Relaxed surfaces of MnAuHg (P4/nmm)

Miller indices refer to the conventional cell with roughly a = 3.5 Å, c = 9.3 Å. A slab's termination, or an adsorbate's site, needn't be the most stable one. Unless it was free, the lattice is the bulk crystal's, which may come from another functional.

A (001) slab (4 Au, 4 Hg and 4 Mn atoms, net moment 17.8 μB), relaxed in r2SCAN:
12
Lattice="3.505 0 0 0 3.505 0 0 0 30.6164" pbc="T T F"
Hg 0.876 0.876 7.001
Mn 2.629 2.629 8.798
Au 0.876 0.876 10.003
Au 2.629 2.629 11.575
Mn 0.876 0.876 12.826
Hg 2.629 2.629 14.457
Hg 0.876 0.876 16.159
Mn 2.629 2.629 17.79
Au 0.876 0.876 19.042
Au 2.629 2.629 20.613
Mn 0.876 0.876 21.819
Hg 2.629 2.629 23.615

A (112) slab (10 Au, 10 Hg and 10 Mn atoms, net moment 45.7 μB), relaxed in r2SCAN with the first 12 atoms held:
30
Lattice="4.9569 0 0 0 10.2954 0 0 0 26.4899" pbc="T T F"
Au 0 5.601 11.444
Hg 0 0.528 11.485
Mn 2.478 6.689 12.041
Mn 2.478 1.969 12.276
Hg 0 8.13 12.833
Au 0 3.057 12.874
Au 2.478 4.408 13.616
Hg 2.478 9.63 13.657
Mn 0 5.496 14.213
Mn 0 0.776 14.449
Au 2.478 1.864 15.046
Hg 2.478 6.937 15.005
Hg 0 2.971 7.343
Mn 2.478 4.528 8.082
Au 0 5.626 8.547
Hg 2.478 1.789 8.913
Au 2.478 6.903 9.343
Mn 0 7.98 9.965
Mn 0 3.188 10.177
Hg 2.478 9.562 10.302
Au 2.478 4.2 10.743
Au 0 3.265 15.747
Hg 0 8.198 16.187
Mn 2.478 4.276 16.313
Mn 2.478 9.78 16.525
Au 0 0.562 17.147
Hg 0 5.676 17.577
Au 2.478 1.838 17.943
Mn 0 2.937 18.408
Hg 2.478 4.494 19.147
